Relaxed crystal structures

MgSb2O6 (C2/m), relaxed in r2SCAN:
{"group": "C2/m", "cell": {"a": 9.932, "b": 3.817, "c": 6.628, "beta": 117.93}, "sites": [["Mg", "2a", 0, 0, 0], ["Sb", "4i", 0.1773, 0, 0.6286], ["O", "4i", 0.0042, 0, 0.692], ["O", "4i", 0.2989, 0, 0.4329], ["O", "4i", 0.3527, 0, 0.9104]]}
